Relaxed surfaces of V3O4 (P2/c)

Miller indices refer to the conventional cell with roughly a = 5.1 Å, b = 5.9 Å, c = 5.1 Å, beta = 108.5°. A slab's termination, or an adsorbate's site, needn't be the most stable one. Unless it was free, the lattice is the bulk crystal's, which may come from another functional.

A (10-1) slab (48 O and 36 V atoms), relaxed in r2SCAN with the first 28 atoms held:
84
Lattice="5.8629 0 0 0 11.5497 0 0 0 25.4189" pbc="T T F"
O 0.742 0.816 11.515
O 0.742 6.591 11.515
V 5.183 2.231 11.647
V 5.183 8.006 11.647
O 3.646 0.821 11.732
O 3.559 3.632 11.735
V 2.112 5.168 11.74
O 3.646 6.596 11.732
O 3.559 9.407 11.735
V 2.112 10.943 11.74
V 2.154 2.175 11.765
O 0.765 3.622 11.787
V 2.154 7.95 11.765
O 0.765 9.397 11.787
O 5.121 2.277 13.632
O 5.121 8.052 13.632
O 2.217 2.282 13.849
V 0.679 3.692 13.764
O 2.217 8.057 13.849
V 0.679 9.467 13.764
V 3.751 0.854 13.858
V 3.708 3.636 13.882
O 2.304 5.093 13.852
O 5.098 5.083 13.904
V 3.751 6.629 13.858
V 3.708 9.411 13.882
O 2.304 10.868 13.852
O 5.098 10.858 13.904
O 0.804 3.76 7.118
O 0.804 9.535 7.118
O 0.761 0.692 7.427
O 0.761 6.467 7.427
O 3.586 3.744 7.513
V 5.17 5.027 7.47
O 3.586 9.519 7.513
V 5.17 10.802 7.47
O 3.514 0.691 7.621
V 2.096 2.307 7.565
O 3.514 6.466 7.621
V 2.096 8.082 7.565
V 2.122 5.03 7.676
V 2.122 10.805 7.676
O 5.107 5.148 9.389
O 5.107 10.923 9.389
V 0.672 0.802 9.478
V 0.672 6.577 9.478
V 3.714 0.745 9.65
O 2.297 2.187 9.615
V 3.738 3.715 9.606
O 2.221 5.163 9.64
V 3.714 6.52 9.65
O 2.297 7.961 9.615
V 3.738 9.49 9.606
O 2.221 10.938 9.64
O 5.09 2.19 9.659
O 5.09 7.965 9.659
O 0.742 3.739 15.768
O 0.742 9.514 15.768
V 5.193 5.14 15.913
V 5.193 10.914 15.913
O 0.765 0.808 16.043
O 3.559 0.788 15.962
V 2.111 2.341 15.952
O 3.624 3.767 15.962
O 0.765 6.583 16.043
O 3.559 6.563 15.962
V 2.111 8.116 15.952
O 3.624 9.542 15.962
V 2.137 5.128 16.062
V 2.137 10.903 16.062
O 5.137 5.251 17.943
O 5.137 11.026 17.943
V 0.748 0.892 17.961
V 3.73 0.86 18.014
O 2.354 2.255 17.982
V 3.816 3.709 17.992
V 3.73 6.635 18.014
V 0.748 6.667 17.961
O 2.354 8.03 17.982
V 3.816 9.484 17.992
O 2.278 5.265 18.071
O 2.278 11.04 18.071
O 5.103 2.136 18.374
O 5.103 7.911 18.374
